Relaxed surfaces of RuMn2O6 (P42/mnm)

Miller indices refer to the conventional cell with roughly a = 4.4 Å, c = 8.8 Å. A slab's termination, or an adsorbate's site, needn't be the most stable one. Unless it was free, the lattice is the bulk crystal's, which may come from another functional.

A (110) slab (16 Mn, 48 O and 8 Ru atoms, net moment 40 μB), relaxed in r2SCAN:
72
Lattice="6.2964 0 0 0 8.7911 0 0 0 27.7633" pbc="T T F"
O 0 0 6.91
O 3.148 2.902 7.925
O 3.148 5.889 7.925
Ru 0 0 8.561
O 1.216 1.454 8.947
O 5.081 1.454 8.947
O 1.216 7.337 8.947
O 5.081 7.337 8.947
O 1.177 4.396 8.972
Ru 3.148 4.396 9.048
O 5.119 4.396 8.972
Mn 3.148 1.534 9.167
Mn 0 2.934 9.188
Mn 0 5.857 9.188
Mn 3.148 7.257 9.167
O 3.148 0 10.251
O 3.148 2.975 10.437
O 3.148 5.816 10.437
O 0 0 11.106
O 0 2.894 11.113
O 0 5.897 11.113
Ru 3.148 0 12.248
Mn 0 1.416 12.305
O 1.91 1.503 12.277
O 4.387 1.503 12.277
Mn 3.148 2.941 12.313
Ru 0 4.396 12.322
O 1.947 4.396 12.343
O 4.349 4.396 12.343
Mn 3.148 5.85 12.313
O 1.91 7.289 12.277
O 4.387 7.289 12.277
Mn 0 7.375 12.305
O 0 0 13.549
O 0 2.881 13.561
O 0 5.91 13.561
O 3.148 0 14.214
O 3.148 2.881 14.202
O 3.148 5.91 14.202
O 1.201 4.396 15.421
Ru 3.148 4.396 15.441
O 5.095 4.396 15.421
Ru 0 0 15.515
Mn 3.148 1.416 15.459
O 1.238 1.503 15.486
O 5.058 1.503 15.486
Mn 0 2.941 15.45
Mn 0 5.85 15.45
O 1.238 7.289 15.486
O 5.058 7.289 15.486
Mn 3.148 7.375 15.459
O 3.148 0 16.657
O 3.148 2.894 16.651
O 3.148 5.897 16.651
O 0 2.975 17.326
O 0 5.816 17.326
O 0 0 17.513
Mn 0 1.534 18.596
Mn 3.148 2.934 18.575
Mn 3.148 5.857 18.575
Mn 0 7.257 18.596
Ru 0 4.396 18.716
O 1.933 1.454 18.816
O 4.364 1.454 18.816
O 1.971 4.396 18.791
O 4.325 4.396 18.791
O 1.933 7.337 18.816
O 4.364 7.337 18.816
Ru 3.148 0 19.203
O 0 2.902 19.838
O 0 5.889 19.838
O 3.148 0 20.853

A (110) slab (16 Mn, 48 O and 8 Ru atoms, net moment 32 μB), relaxed in r2SCAN:
72
Lattice="6.2964 0 0 0 8.7911 0 0 0 26.3488" pbc="T T F"
O 0 0 7.205
O 0 2.885 7.215
O 0 5.907 7.215
Mn 0 1.421 8.33
O 1.93 1.49 8.311
O 4.367 1.49 8.311
Ru 0 4.396 8.305
O 1.97 4.396 8.262
O 4.326 4.396 8.262
O 1.93 7.301 8.311
O 4.367 7.301 8.311
Mn 0 7.37 8.33
Mn 3.148 2.943 8.489
Mn 3.148 5.848 8.489
Ru 3.148 0 8.567
O 0 0 9.615
O 0 2.91 9.656
O 0 5.881 9.656
O 3.148 0 10.415
O 3.148 2.892 10.412
O 3.148 5.899 10.412
Ru 0 0 11.55
Mn 0 2.93 11.516
Mn 0 5.861 11.516
O 1.244 1.515 11.583
O 5.052 1.515 11.583
O 1.201 4.396 11.577
Ru 3.148 4.396 11.627
O 5.096 4.396 11.577
O 1.244 7.276 11.583
O 5.052 7.276 11.583
Mn 3.148 1.494 11.671
Mn 3.148 7.297 11.671
O 3.148 0 12.832
O 3.148 2.898 12.887
O 3.148 5.894 12.887
O 0 0 13.516
O 0 2.898 13.461
O 0 5.894 13.461
Mn 0 1.494 14.678
Ru 0 4.396 14.722
Mn 0 7.297 14.678
Ru 3.148 0 14.799
O 1.904 1.515 14.766
O 4.393 1.515 14.766
Mn 3.148 2.93 14.833
O 1.947 4.396 14.772
O 4.349 4.396 14.772
Mn 3.148 5.861 14.833
O 1.904 7.276 14.766
O 4.393 7.276 14.766
O 0 0 15.934
O 0 2.892 15.936
O 0 5.899 15.936
O 3.148 0 16.733
O 3.148 2.91 16.693
O 3.148 5.881 16.693
Ru 0 0 17.782
Mn 0 2.943 17.86
Mn 0 5.848 17.86
Mn 3.148 1.421 18.019
O 1.219 1.49 18.038
O 5.078 1.49 18.038
Ru 3.148 4.396 18.044
O 1.219 7.301 18.038
O 5.078 7.301 18.038
Mn 3.148 7.37 18.019
O 1.178 4.396 18.086
O 5.118 4.396 18.086
O 3.148 0 19.144
O 3.148 2.885 19.134
O 3.148 5.907 19.134

A (211) slab (24 Mn, 72 O and 12 Ru atoms, net moment 56 μB), relaxed in r2SCAN:
108
Lattice="9.8543 0 0 4.0231 9.1064 0 0 0 27.7368" pbc="T T F"
O 12.816 8.322 6.64
O 3.845 3.97 7.518
O 10.488 7.529 8.145
O 6.68 3.022 8.186
Ru 12.264 8.087 8.173
O 4.55 1.425 8.259
Mn 2.392 4.508 8.542
O 7.338 0.629 8.618
O 3.019 6.315 8.626
Mn 9.554 9.089 8.579
Ru 4.917 3.184 8.821
O 10.573 4.58 9.12
O 3.835 8.435 9.409
O 2.014 0.663 9.521
O 5.54 5.056 9.455
Mn 7.472 2.252 9.643
Mn 4.619 6.679 9.658
O 3.189 3.453 9.828
O 8.124 3.902 10.134
O 6.376 7.192 10.132
O 8.693 8.551 10.133
Mn 10.233 0.939 10.337
O 5.84 2.36 10.445
Mn 7.16 5.512 10.36
Ru 9.888 4.372 10.85
O 8.915 6.073 10.868
O 11.237 7.428 10.875
Ru 6.945 8.911 10.911
O 8.478 1.323 10.957
O 10.802 2.626 10.957
O 3.952 6.305 11.452
O 3.536 1.526 11.611
Mn 2.616 3.185 11.602
O 11.603 4.873 11.626
Mn 9.589 7.694 11.616
O 5.245 9.083 11.805
O 6.639 5.129 12.14
O 6.108 0.36 12.181
Mn 12.108 6.619 12.249
Mn 5.23 2.033 12.26
O 4.322 3.696 12.258
O 7.865 7.989 12.413
O 9.226 4.008 12.747
Ru 7.872 0.908 12.817
O 12.81 8.296 12.849
O 6.918 2.608 12.885
Ru 4.898 5.436 12.903
O 10.425 6.878 13.083
O 2 2.87 13.359
O 9.62 1.423 13.521
Mn 7.553 4.273 13.595
O 5.527 7.169 13.554
Mn 4.633 8.822 13.571
O 3.16 5.746 13.727
O 4.683 1.673 14.01
Mn 10.144 3.146 14.141
O 2.316 0.25 14.183
O 8.077 5.996 14.216
Mn 7.233 7.704 14.166
O 5.843 4.549 14.378
O 7.272 0.541 14.654
Ru 2.945 1.983 14.834
O 10.779 4.811 14.852
Ru 9.825 6.511 14.92
O 8.91 8.229 14.888
O 8.471 3.411 14.99
O 4.001 8.537 15.323
Mn 5.588 0.8 15.488
O 3.521 3.723 15.479
Mn 2.612 5.386 15.477
O 1.204 2.29 15.596
O 11.589 7.059 15.556
O 6.621 7.442 15.932
O 6.094 2.546 16.111
Mn 5.227 4.234 16.135
O 4.307 5.893 16.126
Mn 12.131 8.831 16.121
O 3.891 1.114 16.285
O 6.894 4.793 16.78
O 9.219 6.096 16.78
Ru 4.92 7.614 16.826
O 8.781 1.346 16.869
Ru 7.809 3.047 16.887
O 10.483 9.098 16.862
O 11.857 5.059 17.291
Mn 10.537 1.907 17.377
Mn 7.464 6.48 17.4
O 1.466 0.227 17.604
O 9.573 3.517 17.603
O 13.027 7.975 17.604
O 4.653 3.966 17.909
Mn 3.223 0.74 18.079
Mn 10.225 5.167 18.094
O 5.829 6.756 18.215
O 2.303 2.363 18.282
O 8.031 8.09 18.328
O 7.124 2.839 18.617
Ru 2.926 4.235 18.916
O 4.824 1.104 19.111
O 10.359 6.79 19.119
Mn 5.451 2.911 19.195
Mn 12.167 7.436 19.158
O 3.292 5.994 19.478
O 11.017 4.397 19.551
Ru 9.456 8.439 19.564
O 11.232 8.996 19.592
O 3.997 3.449 20.219
O 8.904 8.203 21.097

A (210) slab (24 Mn, 72 O and 12 Ru atoms, net moment 48 μB), relaxed in r2SCAN with the first 48 atoms held:
108
Lattice="8.7911 0 0 0 9.9555 0 0 0 26.9422" pbc="T T F"
O 0 1.375 11.233
O 2.884 1.388 11.192
O 5.907 1.388 11.192
Ru 0 7.964 11.375
Mn 2.927 7.964 11.375
Mn 5.864 7.964 11.375
O 0 4.599 11.517
O 2.884 4.585 11.558
O 5.907 4.585 11.558
O 1.511 9.143 11.768
O 4.396 9.102 11.754
O 7.28 9.143 11.768
Mn 1.468 0.996 12.371
Ru 4.396 0.996 12.371
Mn 7.323 0.996 12.371
O 1.511 2.804 12.973
O 4.396 2.845 12.987
O 7.28 2.804 12.973
O 0 7.348 13.224
O 2.884 7.362 13.183
O 5.907 7.362 13.183
Ru 0 3.982 13.366
Mn 2.927 3.982 13.366
Mn 5.864 3.982 13.366
O 0 0.616 13.508
O 2.884 0.603 13.549
O 5.907 0.603 13.549
O 4.396 5.12 13.745
O 1.511 5.161 13.759
O 7.28 5.161 13.759
Mn 1.468 6.969 14.362
Ru 4.396 6.969 14.362
Mn 7.323 6.969 14.362
O 1.511 8.777 14.964
O 4.396 8.818 14.978
O 7.28 8.777 14.964
O 0 3.366 15.215
O 2.884 3.379 15.174
O 5.907 3.379 15.174
Ru 0 0 15.357
Mn 2.927 0 15.357
Mn 5.864 0 15.357
O 0 6.59 15.499
O 2.884 6.576 15.54
O 5.907 6.576 15.54
O 4.396 1.137 15.736
O 1.511 1.178 15.75
O 7.28 1.178 15.75
O 0 8.996 7.227
O 2.913 9.009 7.238
O 5.878 9.009 7.238
Mn 1.418 8.98 8.36
Ru 4.396 9.019 8.351
Mn 7.373 8.98 8.36
O 4.396 0.923 8.741
O 1.482 0.936 8.771
O 7.309 0.936 8.771
O 0 5.427 9.262
O 2.897 5.408 9.265
O 5.894 5.408 9.265
Mn 2.924 2.025 9.378
Mn 5.867 2.025 9.378
Ru 0 1.982 9.461
O 4.396 3.185 9.544
O 1.485 3.222 9.631
O 7.306 3.222 9.631
O 2.903 8.542 9.59
O 5.888 8.542 9.59
O 0 8.569 9.56
Mn 1.427 5.033 10.323
Ru 4.396 5.019 10.309
Mn 7.364 5.033 10.323
O 1.504 6.794 11.01
O 4.396 6.833 11.049
O 7.287 6.794 11.01
Mn 1.477 2.977 16.34
Mn 7.314 2.977 16.34
Ru 4.396 2.974 16.366
O 1.498 4.75 17.088
O 4.396 4.771 17.116
O 7.293 4.75 17.088
O 2.911 9.335 17.139
O 5.88 9.335 17.139
O 0 9.33 17.192
Ru 0 5.991 17.26
Mn 2.944 5.973 17.339
Mn 5.847 5.973 17.339
O 0 2.558 17.508
O 2.889 2.572 17.519
O 5.902 2.572 17.519
O 4.396 7.001 17.916
O 1.488 7.064 17.865
O 7.303 7.064 17.865
Ru 4.396 8.926 18.43
Mn 1.424 8.956 18.426
Mn 7.367 8.956 18.426
O 1.491 0.762 19.057
O 4.396 0.793 19.098
O 7.3 0.762 19.057
Ru 0 2.039 19.315
Mn 2.976 2.019 19.323
Mn 5.815 2.019 19.323
O 0 8.569 19.478
O 2.886 8.563 19.463
O 5.905 8.563 19.463
O 1.488 2.995 19.907
O 4.396 2.993 19.918
O 7.303 2.995 19.907

A (100) slab (12 Mn, 36 O and 6 Ru atoms, net moment 24 μB), relaxed in r2SCAN:
54
Lattice="4.4523 0 0 0 8.7911 0 0 0 27.3072" pbc="T T F"
O 0.683 1.482 7.133
O 0.68 4.396 7.126
O 0.683 7.309 7.133
Ru 0.089 0 8.083
Mn 0.062 2.976 8.077
Mn 0.062 5.815 8.077
O 3.487 4.396 8.827
O 3.462 1.498 8.853
O 3.462 7.293 8.853
O 1.313 0 9.504
O 1.329 2.894 9.483
O 1.329 5.898 9.483
Mn 2.284 1.483 10.305
Ru 2.253 4.396 10.292
Mn 2.284 7.308 10.305
O 3.146 0 11.108
O 3.187 2.894 11.148
O 3.187 5.897 11.148
O 0.954 1.516 11.693
O 0.914 4.396 11.732
O 0.954 7.275 11.693
Ru 0.043 0 12.532
Mn 0.048 2.93 12.544
Mn 0.048 5.861 12.544
O 3.591 1.509 13.387
O 3.619 4.396 13.369
O 3.591 7.282 13.387
O 1.393 0 13.939
O 1.365 2.887 13.92
O 1.365 5.904 13.92
Mn 2.274 1.466 14.764
Ru 2.269 4.396 14.775
Mn 2.274 7.325 14.764
O 3.14 0 15.575
O 3.18 2.879 15.615
O 3.18 5.912 15.615
O 0.961 1.502 16.16
O 0.92 4.396 16.2
O 0.961 7.29 16.16
Ru 0.027 0 17.015
Mn 0.058 2.912 17.003
Mn 0.058 5.879 17.003
O 3.555 1.502 17.824
O 3.54 4.396 17.803
O 3.555 7.289 17.824
O 1.261 0 18.48
O 1.236 2.898 18.454
O 1.236 5.894 18.454
Mn 2.288 1.419 19.23
Ru 2.316 4.396 19.224
Mn 2.288 7.372 19.23
O 2.906 0 20.181
O 2.909 2.913 20.175
O 2.909 5.878 20.175
